Relaxed structures from a DFT study of Si at the coincidence interface of Ir(111) with Ti-terminated TiN(111)

They can include metastable forms and reference structures, such as a clean host or a free molecule. Learned potentials proposed many of the starting structures, and made any amorphous part.

A periodic cell (Ir95N39SiTi52), relaxed in r2SCAN with the first 42 atoms held:
187
Lattice="10.8748 0 0 -5.4374 9.4178 0 5.4374 -3.1393 22.7769" pbc="T T T"
N 8.325 -2.415 18.509
N 11.258 -1.698 18.538
N 14.237 -1.001 18.509
N 6.295 -0.256 18.518
N 9.211 0.513 18.538
N 12.149 1.181 18.538
N 10.056 3.412 18.509
N 2.066 4.091 18.518
N 7.945 5.579 18.518
N -0.002 6.277 18.484
N 4.222 1.892 18.575
N 7.121 2.71 18.575
N 4.963 4.812 18.575
Ti 12.946 -2.128 19.702
Ti 5.066 -1.48 19.694
Ti 7.995 -0.733 19.702
Ti 10.873 -0.001 19.678
Ti 2.955 0.66 19.691
Ti 5.984 1.402 19.691
Ti 8.822 2.229 19.691
Ti 11.678 2.857 19.702
Ti 3.658 3.531 19.691
Ti 6.664 4.481 19.691
Ti 9.62 5.127 19.694
Ti 1.621 5.767 19.694
Ti 4.53 6.526 19.691
Ir 9.544 -0.803 21.832
Ir 12.232 -0.751 21.832
Ir 10.843 1.551 21.832
Ir -0.002 6.277 21.841
Ir 4.015 -0.765 21.875
Ir 6.721 -0.771 21.879
Ir 8.104 1.493 21.891
Ir 2.676 1.65 21.891
Ir 9.526 3.86 21.875
Ir 1.407 3.979 21.879
Ir 8.178 6.206 21.879
Ir 2.766 6.319 21.875
Ir 5.526 6.272 21.891
Ir 5.365 1.597 22.014
Ir 6.806 3.848 22.014
Ir 4.136 3.97 22.014
Ir -0.015 1.562 1.381
Ir 2.708 1.572 1.376
Ir 5.465 1.573 1.366
Ir 8.169 1.558 1.368
Ir -1.397 3.926 1.406
Ir 1.327 3.9 1.399
Ir 4.072 3.905 1.365
Ir 6.787 3.945 1.365
Ir 2.746 6.245 1.406
Ir -2.718 6.326 1.4
Ir 0.005 6.281 1.443
Ir 5.45 6.293 1.367
Ir 1.406 8.616 1.399
Ir 4.105 8.623 1.381
Ir -4.071 8.659 1.382
Ir -1.332 8.671 1.407
Ir 1.371 0.789 3.596
Ir 4.099 0.802 3.606
Ir 6.813 0.791 3.592
Ir 9.521 0.786 3.589
Ir -0.008 3.14 3.601
Ir 2.726 3.141 3.59
Ir 5.447 3.146 3.592
Ir 8.149 3.142 3.596
Ir -1.359 5.501 3.613
Ir 1.374 5.492 3.61
Ir 4.099 5.487 3.596
Ir 6.806 5.5 3.595
Ir 2.745 7.843 3.601
Ir 5.455 7.846 3.59
Ir -2.703 7.867 3.6
Ir 0.02 7.86 3.612
Ir 2.742 0.003 5.821
Ir 5.462 0.02 5.803
Ir 8.192 0.015 5.808
Ir 10.898 0.01 5.789
Ir 1.372 2.339 5.802
Ir 4.091 2.356 5.817
Ir 6.812 2.375 5.818
Ir 9.526 2.369 5.811
Ir 0.012 4.712 5.809
Ir 2.732 4.688 5.802
Ir 5.439 4.721 5.827
Ir 8.155 4.733 5.818
Ir -1.341 7.078 5.814
Ir 1.389 7.073 5.81
Ir 4.091 7.067 5.815
Ir 6.799 7.081 5.822
Ir 4.147 -0.764 8.033
Ir 9.539 -0.79 8.038
Ir 12.258 -0.751 8.031
Ir 6.837 -0.729 7.979
Ir 2.754 1.564 8.048
Ir 5.464 1.589 8.03
Ir 8.17 1.612 8.027
Ir 10.861 1.565 8.031
Ir 1.367 3.869 7.98
Ir 4.087 3.909 8.032
Ir 6.794 3.952 8.036
Ir 9.5 3.972 8.023
Ir 0.046 6.3 8
Ir 2.735 6.256 8.047
Ir 5.447 6.271 8.049
Ir 8.166 6.332 8.023
Si 2.926 7.735 10.03
Ir 1.296 5.319 10.163
Ir -1.312 5.666 10.217
Ir 4.218 0.722 10.319
Ir 1.321 0.794 10.333
Ir 6.873 0.887 10.293
Ir -0.087 3.113 10.289
Ir 2.703 3.075 10.31
Ir 8.165 3.249 10.305
Ir 4.025 5.476 10.346
Ir 6.808 5.565 10.313
Ir 0.481 7.778 10.32
Ir -2.688 7.944 10.282
Ir 9.5 0.72 10.354
Ir 5.451 3.142 10.363
Ir 5.512 7.855 10.393
Ti 4.876 -1.421 12.482
Ti 7.85 -0.646 12.452
Ti 10.853 -0.011 12.511
Ti 2.864 0.726 12.465
Ti 5.773 1.463 12.506
Ti 8.775 2.118 12.477
Ti 0.896 2.886 12.496
Ti 3.802 3.645 12.501
Ti 6.681 4.282 12.495
Ti 9.621 4.934 12.498
Ti 1.738 5.886 12.48
Ti 4.624 6.546 12.52
Ti 7.487 7.177 12.506
N 9.575 -1.185 13.634
N 12.525 -0.52 13.643
N 10.473 1.694 13.64
N 0.457 4.602 13.608
N 9.175 6.697 13.624
N 1.202 7.515 13.63
N 4.558 0.238 13.671
N 7.494 0.971 13.657
N 2.534 2.409 13.675
N 5.425 3.132 13.702
N 8.35 3.827 13.674
N 3.346 5.321 13.669
N 6.243 5.996 13.681
Ti 6.255 -0.248 14.836
Ti 9.187 0.482 14.85
Ti 2.09 4.107 14.843
Ti -0.016 6.277 14.807
Ti 2.913 7.021 14.844
Ti 11.267 -1.7 14.87
Ti 3.321 -0.979 14.853
Ti 12.134 1.192 14.862
Ti 4.173 1.919 14.863
Ti 7.101 2.643 14.852
Ti 10.039 3.363 14.854
Ti 5.003 4.816 14.871
Ti 7.928 5.529 14.854
N 12.947 -2.19 16.087
N 5.006 -1.458 16.076
N 7.931 -0.716 16.081
N 10.864 -0.003 16.09
N 2.925 0.706 16.099
N 5.85 1.445 16.111
N 8.784 2.177 16.096
N 11.717 2.892 16.085
N 3.757 3.612 16.112
N 6.679 4.336 16.111
N 9.619 5.065 16.075
N 1.662 5.797 16.072
N 4.575 6.519 16.097
Ti 6.681 -1.931 17.325
Ti 9.602 -1.2 17.318
Ti 12.543 -0.502 17.318
Ti 4.607 0.229 17.341
Ti 7.54 0.975 17.331
Ti 10.466 1.692 17.315
Ti 2.505 2.393 17.329
Ti 8.362 3.873 17.34
Ti 0.421 4.585 17.326
Ti 3.329 5.305 17.341
Ti 6.251 6.045 17.334
Ti 9.193 6.748 17.328
Ti 5.435 3.136 17.378

A periodic cell (Ir95N39SiTi52), relaxed in r2SCAN with the first 42 atoms held:
187
Lattice="10.8748 0 0 -5.4374 9.4178 0 5.4374 -3.1393 22.7769" pbc="T T T"
N 8.325 -2.415 18.509
N 11.258 -1.698 18.538
N 14.237 -1.001 18.509
N 6.295 -0.256 18.518
N 9.211 0.513 18.538
N 12.149 1.181 18.538
N 10.056 3.412 18.509
N 2.066 4.091 18.518
N 7.945 5.579 18.518
N -0.002 6.277 18.484
N 4.222 1.892 18.575
N 7.121 2.71 18.575
N 4.963 4.812 18.575
Ti 12.946 -2.128 19.702
Ti 5.066 -1.48 19.694
Ti 7.995 -0.733 19.702
Ti 10.873 -0.001 19.678
Ti 2.955 0.66 19.691
Ti 5.984 1.402 19.691
Ti 8.822 2.229 19.691
Ti 11.678 2.857 19.702
Ti 3.658 3.531 19.691
Ti 6.664 4.481 19.691
Ti 9.62 5.127 19.694
Ti 1.621 5.767 19.694
Ti 4.53 6.526 19.691
Ir 9.544 -0.803 21.832
Ir 12.232 -0.751 21.832
Ir 10.843 1.551 21.832
Ir -0.002 6.277 21.841
Ir 4.015 -0.765 21.875
Ir 6.721 -0.771 21.879
Ir 8.104 1.493 21.891
Ir 2.676 1.65 21.891
Ir 9.526 3.86 21.875
Ir 1.407 3.979 21.879
Ir 8.178 6.206 21.879
Ir 2.766 6.319 21.875
Ir 5.526 6.272 21.891
Ir 5.365 1.597 22.014
Ir 6.806 3.848 22.014
Ir 4.136 3.97 22.014
Ir -0.013 1.568 1.38
Ir 2.713 1.578 1.366
Ir 5.471 1.579 1.365
Ir 8.173 1.565 1.367
Ir -1.395 3.932 1.407
Ir 1.331 3.907 1.399
Ir 4.076 3.912 1.366
Ir 6.792 3.952 1.365
Ir -2.714 6.333 1.401
Ir 0.009 6.287 1.442
Ir 2.75 6.251 1.405
Ir 5.455 6.3 1.37
Ir 1.41 8.621 1.399
Ir 4.108 8.63 1.381
Ir -4.067 8.667 1.39
Ir -1.328 8.679 1.404
Ir 1.376 0.81 3.591
Ir 4.102 0.816 3.596
Ir 6.817 0.8 3.596
Ir 9.527 0.795 3.589
Ir 8.156 3.15 3.6
Ir -0.003 3.15 3.6
Ir 2.735 3.155 3.592
Ir 5.453 3.155 3.593
Ir -1.354 5.51 3.61
Ir 1.379 5.497 3.612
Ir 4.106 5.496 3.597
Ir 6.812 5.509 3.594
Ir -2.696 7.883 3.603
Ir 0.027 7.873 3.607
Ir 2.749 7.853 3.596
Ir 5.463 7.863 3.595
Ir 2.747 0.023 5.816
Ir 5.481 0.026 5.816
Ir 8.2 0.027 5.811
Ir 10.906 0.027 5.812
Ir 1.382 2.353 5.795
Ir 4.103 2.368 5.823
Ir 6.823 2.384 5.82
Ir 9.538 2.382 5.819
Ir 0.018 4.725 5.807
Ir 2.739 4.712 5.812
Ir 5.449 4.73 5.824
Ir 8.162 4.744 5.817
Ir -1.347 7.101 5.788
Ir 1.398 7.082 5.8
Ir 4.117 7.091 5.789
Ir 6.811 7.097 5.814
Ir 9.57 -0.774 8.024
Ir 4.153 -0.738 8.023
Ir 6.872 -0.749 8.01
Ir 12.278 -0.738 8.049
Ir 2.757 1.592 8.038
Ir 5.486 1.605 8.035
Ir 8.183 1.617 8.042
Ir 10.885 1.603 8.04
Ir 1.364 3.919 8.026
Ir 4.106 3.924 8.04
Ir 6.806 3.963 8.034
Ir 9.506 3.978 8.022
Ir 0.022 6.316 7.979
Ir 2.772 6.278 8.005
Ir 5.462 6.292 8.041
Ir 8.171 6.345 8.006
Si 1.383 5.479 9.876
Ir -1.331 5.596 10.209
Ir 0.168 7.824 10.221
Ir 4.179 0.801 10.318
Ir 6.898 0.806 10.315
Ir 2.706 3.126 10.318
Ir -0.043 3.212 10.309
Ir 8.172 3.256 10.32
Ir 4.029 5.468 10.307
Ir 6.825 5.585 10.317
Ir -2.619 7.949 10.308
Ir 2.83 7.85 10.262
Ir 1.36 0.838 10.354
Ir 9.557 0.789 10.351
Ir 5.463 3.17 10.359
Ir 5.508 7.891 10.353
Ti 1.723 5.844 12.397
Ti 4.878 -1.445 12.509
Ti 7.87 -0.682 12.493
Ti 10.863 -0.019 12.511
Ti 2.87 0.713 12.491
Ti 5.787 1.462 12.496
Ti 8.771 2.108 12.485
Ti 0.882 2.845 12.517
Ti 3.801 3.647 12.502
Ti 6.676 4.282 12.5
Ti 9.596 4.911 12.517
Ti 4.605 6.556 12.483
Ti 7.475 7.181 12.496
N 9.568 -1.194 13.639
N 0.444 4.578 13.593
N 3.329 5.321 13.639
N 9.166 6.686 13.626
N 1.201 7.487 13.605
N 12.524 -0.526 13.651
N 4.565 0.231 13.67
N 7.49 0.98 13.68
N 10.462 1.676 13.654
N 2.535 2.399 13.68
N 5.421 3.128 13.706
N 8.335 3.815 13.687
N 6.231 5.997 13.673
Ti 6.248 -0.25 14.843
Ti 2.082 4.1 14.836
Ti -0.013 6.254 14.805
Ti 2.893 6.999 14.827
Ti 11.261 -1.709 14.87
Ti 3.317 -0.991 14.86
Ti 9.185 0.484 14.866
Ti 12.129 1.182 14.875
Ti 4.174 1.915 14.863
Ti 7.095 2.65 14.863
Ti 10.035 3.356 14.858
Ti 4.991 4.823 14.862
Ti 7.922 5.531 14.855
N 12.944 -2.194 16.09
N 5.007 -1.467 16.075
N 7.929 -0.726 16.084
N 10.862 -0.01 16.094
N 2.925 0.702 16.102
N 5.848 1.439 16.112
N 8.779 2.174 16.102
N 11.716 2.889 16.086
N 3.752 3.612 16.109
N 6.669 4.339 16.112
N 9.613 5.06 16.077
N 1.658 5.79 16.063
N 4.568 6.514 16.093
Ti 6.68 -1.931 17.321
Ti 9.6 -1.204 17.316
Ti 12.54 -0.505 17.317
Ti 4.606 0.227 17.343
Ti 7.537 0.972 17.334
Ti 10.465 1.69 17.316
Ti 2.505 2.393 17.331
Ti 8.361 3.872 17.341
Ti 0.421 4.583 17.325
Ti 3.327 5.304 17.335
Ti 6.251 6.04 17.335
Ti 9.194 6.746 17.328
Ti 5.431 3.136 17.377

A periodic cell (Ir95N39SiTi52), relaxed in r2SCAN with the first 42 atoms held:
187
Lattice="10.8748 0 0 -5.4374 9.4178 0 5.4374 -3.1393 22.7769" pbc="T T T"
N 8.325 -2.415 18.509
N 11.258 -1.698 18.538
N 14.237 -1.001 18.509
N 6.295 -0.256 18.518
N 9.211 0.513 18.538
N 12.149 1.181 18.538
N 10.056 3.412 18.509
N 2.066 4.091 18.518
N 7.945 5.579 18.518
N -0.002 6.277 18.484
N 4.222 1.892 18.575
N 7.121 2.71 18.575
N 4.963 4.812 18.575
Ti 12.946 -2.128 19.702
Ti 5.066 -1.48 19.694
Ti 7.995 -0.733 19.702
Ti 10.873 -0.001 19.678
Ti 2.955 0.66 19.691
Ti 5.984 1.402 19.691
Ti 8.822 2.229 19.691
Ti 11.678 2.857 19.702
Ti 3.658 3.531 19.691
Ti 6.664 4.481 19.691
Ti 9.62 5.127 19.694
Ti 1.621 5.767 19.694
Ti 4.53 6.526 19.691
Ir 9.544 -0.803 21.832
Ir 12.232 -0.751 21.832
Ir 10.843 1.551 21.832
Ir -0.002 6.277 21.841
Ir 4.015 -0.765 21.875
Ir 6.721 -0.771 21.879
Ir 8.104 1.493 21.891
Ir 2.676 1.65 21.891
Ir 9.526 3.86 21.875
Ir 1.407 3.979 21.879
Ir 8.178 6.206 21.879
Ir 2.766 6.319 21.875
Ir 5.526 6.272 21.891
Ir 5.365 1.597 22.014
Ir 6.806 3.848 22.014
Ir 4.136 3.97 22.014
Ir -0.026 1.557 1.379
Ir 2.699 1.568 1.365
Ir 5.458 1.57 1.37
Ir 8.16 1.556 1.365
Ir -1.413 3.92 1.409
Ir 1.323 3.894 1.405
Ir 4.064 3.902 1.365
Ir 6.778 3.945 1.365
Ir 2.738 6.242 1.405
Ir -2.729 6.325 1.399
Ir -0.004 6.288 1.446
Ir 5.441 6.291 1.369
Ir 1.399 8.613 1.399
Ir 4.095 8.62 1.381
Ir -4.081 8.658 1.379
Ir -1.343 8.67 1.403
Ir 1.351 0.794 3.592
Ir 4.079 0.804 3.597
Ir 6.792 0.786 3.596
Ir 9.503 0.779 3.593
Ir -0.027 3.131 3.6
Ir 2.703 3.141 3.583
Ir 5.431 3.136 3.595
Ir 8.139 3.138 3.59
Ir -1.378 5.497 3.61
Ir 1.357 5.481 3.609
Ir 4.085 5.48 3.599
Ir 6.789 5.494 3.598
Ir 2.73 7.838 3.601
Ir 5.442 7.849 3.592
Ir -2.721 7.871 3.601
Ir 0.005 7.851 3.601
Ir 2.719 0.006 5.815
Ir 5.449 0.018 5.817
Ir 8.165 0.007 5.813
Ir 10.87 0.005 5.821
Ir 1.352 2.346 5.805
Ir 4.082 2.344 5.826
Ir 6.779 2.35 5.84
Ir 9.498 2.36 5.813
Ir -0.016 4.701 5.808
Ir 2.71 4.685 5.806
Ir 5.423 4.704 5.823
Ir 8.133 4.716 5.809
Ir -1.365 7.079 5.798
Ir 1.36 7.062 5.795
Ir 4.072 7.06 5.819
Ir 6.781 7.074 5.816
Ir 6.838 -0.785 8.001
Ir 9.524 -0.799 8.045
Ir 12.246 -0.759 8.047
Ir 4.122 -0.739 8.004
Ir 2.728 1.574 8.034
Si 5.46 1.593 8.027
Ir 8.13 1.579 8.043
Ir 10.847 1.572 8.044
Ir 1.337 3.887 8.004
Ir 4.076 3.895 8.028
Ir 6.762 3.928 8.029
Ir 9.461 3.944 8.011
Ir 2.716 6.236 8.009
Ir -0.007 6.288 7.968
Ir 5.424 6.26 8.048
Ir 8.129 6.318 8.007
Ir 1.298 5.456 10.168
Ir -1.378 5.574 10.168
Ir 0.064 7.84 10.172
Ir 4.164 0.797 10.273
Ir 6.86 0.753 10.328
Ir -0.094 3.148 10.285
Ir 2.682 3.099 10.307
Ir 8.121 3.207 10.306
Ir 4.025 5.445 10.313
Ir 6.782 5.566 10.325
Ir 2.757 7.771 10.293
Ir -2.669 7.938 10.3
Ir 5.465 7.872 10.341
Ir 1.329 0.808 10.363
Ir 9.519 0.751 10.355
Ir 5.438 3.144 10.357
Ti 4.895 -1.421 12.499
Ti 7.919 -0.661 12.49
Ti 10.876 -0.003 12.506
Ti 2.885 0.727 12.464
Ti 5.799 1.481 12.484
Ti 8.801 2.125 12.485
Ti 0.904 2.886 12.491
Ti 3.813 3.646 12.5
Ti 6.691 4.288 12.494
Ti 9.647 4.934 12.492
Ti 1.779 5.875 12.496
Ti 4.636 6.553 12.484
Ti 7.492 7.185 12.492
N 9.599 -1.184 13.645
N 12.54 -0.515 13.643
N 10.489 1.694 13.645
N 0.473 4.599 13.61
N -1.688 6.701 13.613
N 1.218 7.52 13.609
N 4.58 0.246 13.658
N 7.51 0.998 13.674
N 2.548 2.408 13.669
N 5.437 3.139 13.701
N 8.364 3.835 13.666
N 3.37 5.324 13.671
N 6.256 6.003 13.679
Ti 6.264 -0.233 14.839
Ti 2.102 4.106 14.847
Ti 7.946 5.539 14.845
Ti 0 6.274 14.81
Ti 11.277 -1.699 14.87
Ti 3.33 -0.98 14.854
Ti 9.205 0.497 14.87
Ti 12.143 1.197 14.864
Ti 4.188 1.919 14.856
Ti 7.11 2.663 14.86
Ti 10.054 3.372 14.853
Ti 5.01 4.826 14.864
Ti 2.926 7.019 14.853
N 12.957 -2.188 16.087
N 5.015 -1.455 16.072
N 7.939 -0.712 16.085
N 10.875 -0.001 16.092
N 2.934 0.708 16.096
N 5.857 1.45 16.11
N 8.79 2.183 16.098
N 11.725 2.894 16.086
N 3.766 3.614 16.11
N 6.686 4.345 16.112
N 9.624 5.068 16.074
N 1.67 5.798 16.074
N 4.585 6.519 16.099
Ti 6.685 -1.928 17.324
Ti 9.606 -1.2 17.317
Ti 12.545 -0.501 17.315
Ti 4.61 0.23 17.339
Ti 7.542 0.976 17.331
Ti 10.47 1.694 17.315
Ti 2.51 2.394 17.33
Ti 8.366 3.874 17.341
Ti 0.425 4.587 17.325
Ti 3.332 5.306 17.341
Ti 6.257 6.042 17.331
Ti 9.198 6.749 17.326
Ti 5.435 3.137 17.378

A periodic cell (Ir95N39SiTi52), relaxed in r2SCAN with the first 42 atoms held:
187
Lattice="10.8748 0 0 -5.4374 9.4178 0 5.4374 -3.1393 22.7769" pbc="T T T"
N 8.325 -2.415 18.509
N 11.258 -1.698 18.538
N 14.237 -1.001 18.509
N 6.295 -0.256 18.518
N 9.211 0.513 18.538
N 12.149 1.181 18.538
N 10.056 3.412 18.509
N 2.066 4.091 18.518
N 7.945 5.579 18.518
N -0.002 6.277 18.484
N 4.222 1.892 18.575
N 7.121 2.71 18.575
N 4.963 4.812 18.575
Ti 12.946 -2.128 19.702
Ti 5.066 -1.48 19.694
Ti 7.995 -0.733 19.702
Ti 10.873 -0.001 19.678
Ti 2.955 0.66 19.691
Ti 5.984 1.402 19.691
Ti 8.822 2.229 19.691
Ti 11.678 2.857 19.702
Ti 3.658 3.531 19.691
Ti 6.664 4.481 19.691
Ti 9.62 5.127 19.694
Ti 1.621 5.767 19.694
Ti 4.53 6.526 19.691
Ir 9.544 -0.803 21.832
Ir 12.232 -0.751 21.832
Ir 10.843 1.551 21.832
Ir -0.002 6.277 21.841
Ir 4.015 -0.765 21.875
Ir 6.721 -0.771 21.879
Ir 8.104 1.493 21.891
Ir 2.676 1.65 21.891
Ir 9.526 3.86 21.875
Ir 1.407 3.979 21.879
Ir 8.178 6.206 21.879
Ir 2.766 6.319 21.875
Ir 5.526 6.272 21.891
Ir 5.365 1.597 22.014
Ir 6.806 3.848 22.014
Ir 4.136 3.97 22.014
Ir -0.022 1.553 1.378
Ir 2.703 1.566 1.371
Ir 5.461 1.566 1.365
Ir 8.164 1.552 1.367
Ir -1.396 3.918 1.412
Ir 1.322 3.894 1.397
Ir 4.066 3.899 1.364
Ir 6.778 3.939 1.373
Ir 2.74 6.238 1.405
Ir -2.722 6.328 1.406
Ir 0.003 6.277 1.442
Ir 5.443 6.29 1.369
Ir 1.401 8.61 1.4
Ir 4.098 8.616 1.38
Ir -4.078 8.655 1.379
Ir -1.337 8.667 1.404
Ir 1.358 0.79 3.591
Ir 4.08 0.8 3.598
Ir 6.799 0.78 3.598
Ir 9.512 0.773 3.593
Ir -0.026 3.13 3.59
Ir 2.717 3.128 3.596
Ir 5.444 3.139 3.581
Ir 8.14 3.131 3.597
Ir -1.37 5.495 3.612
Ir 1.366 5.474 3.612
Ir 4.09 5.475 3.6
Ir 6.796 5.495 3.597
Ir 2.737 7.829 3.6
Ir 5.446 7.845 3.593
Ir -2.715 7.859 3.595
Ir 0.009 7.855 3.612
Ir 2.724 0.01 5.821
Ir 5.458 0.004 5.814
Ir 8.175 0.001 5.815
Ir 10.881 -0.004 5.819
Ir 1.361 2.33 5.813
Ir 4.073 2.331 5.836
Ir 6.798 2.36 5.813
Ir 9.513 2.354 5.806
Ir -0.007 4.689 5.799
Ir 2.72 4.675 5.815
Ir 5.433 4.697 5.816
Ir 8.139 4.719 5.817
Ir -1.365 7.073 5.8
Ir 1.372 7.052 5.805
Ir 4.085 7.051 5.822
Ir 6.792 7.075 5.811
Ir 4.122 -0.757 8.012
Ir 6.843 -0.793 8.009
Ir 9.539 -0.815 8.046
Ir 12.268 -0.723 8.048
Ir 5.471 1.566 8.029
Ir 8.152 1.573 8.042
Ir 10.835 1.563 8.039
Ir 1.341 3.862 8
Ir 4.076 3.874 8.024
Ir 6.775 3.928 8.028
Ir 9.482 3.933 8.007
Ir 2.724 6.212 8.017
Ir 0.006 6.268 7.971
Ir 5.432 6.254 8.045
Ir 8.138 6.323 8.004
Si 2.748 1.546 8.053
Ir 1.311 5.423 10.187
Ir -1.365 5.556 10.163
Ir 0.084 7.8 10.183
Ir 4.178 0.753 10.33
Ir 6.868 0.751 10.321
Ir 2.691 3.037 10.267
Ir -0.078 3.128 10.29
Ir 5.433 3.12 10.344
Ir 8.137 3.193 10.293
Ir 4.026 5.417 10.322
Ir 6.792 5.548 10.297
Ir 2.764 7.755 10.285
Ir -2.661 7.921 10.295
Ir 9.515 0.732 10.355
Ir 1.317 0.785 10.373
Ir 5.467 7.849 10.356
Ti 4.887 -1.404 12.495
Ti 7.917 -0.664 12.494
Ti 10.877 0.003 12.502
Ti 2.871 0.742 12.479
Ti 5.803 1.471 12.495
Ti 8.792 2.124 12.482
Ti 0.899 2.892 12.5
Ti 3.806 3.651 12.48
Ti 6.684 4.285 12.485
Ti 9.643 4.939 12.491
Ti 1.767 5.888 12.499
Ti 4.627 6.559 12.482
Ti 7.483 7.188 12.493
N 9.597 -1.182 13.646
N 12.534 -0.516 13.648
N 10.484 1.7 13.645
N 0.466 4.605 13.613
N -1.691 6.707 13.608
N 1.21 7.528 13.615
N 4.573 0.254 13.667
N 7.507 0.996 13.677
N 2.542 2.418 13.675
N 5.427 3.14 13.694
N 8.36 3.837 13.66
N 3.364 5.327 13.667
N 6.249 6.002 13.671
Ti 6.262 -0.231 14.848
Ti 2.098 4.112 14.843
Ti 7.939 5.54 14.84
Ti -0.006 6.279 14.809
Ti 11.274 -1.698 14.869
Ti 3.326 -0.976 14.854
Ti 9.199 0.499 14.866
Ti 12.14 1.198 14.864
Ti 4.181 1.929 14.858
Ti 7.108 2.667 14.856
Ti 10.048 3.375 14.854
Ti 5.005 4.827 14.858
Ti 2.922 7.022 14.856
N 12.954 -2.187 16.085
N 5.012 -1.453 16.074
N 7.939 -0.711 16.087
N 10.872 0 16.091
N 2.931 0.711 16.099
N 5.855 1.454 16.11
N 8.788 2.186 16.097
N 11.723 2.896 16.086
N 3.763 3.617 16.11
N 6.684 4.346 16.109
N 9.621 5.07 16.073
N 1.667 5.8 16.075
N 4.583 6.52 16.098
Ti 6.684 -1.927 17.325
Ti 9.604 -1.199 17.316
Ti 12.544 -0.5 17.316
Ti 4.608 0.231 17.342
Ti 7.542 0.977 17.33
Ti 10.469 1.696 17.316
Ti 2.507 2.395 17.33
Ti 8.365 3.876 17.34
Ti 0.425 4.589 17.326
Ti 3.332 5.307 17.34
Ti 6.255 6.042 17.33
Ti 9.196 6.75 17.324
Ti 5.436 3.137 17.376
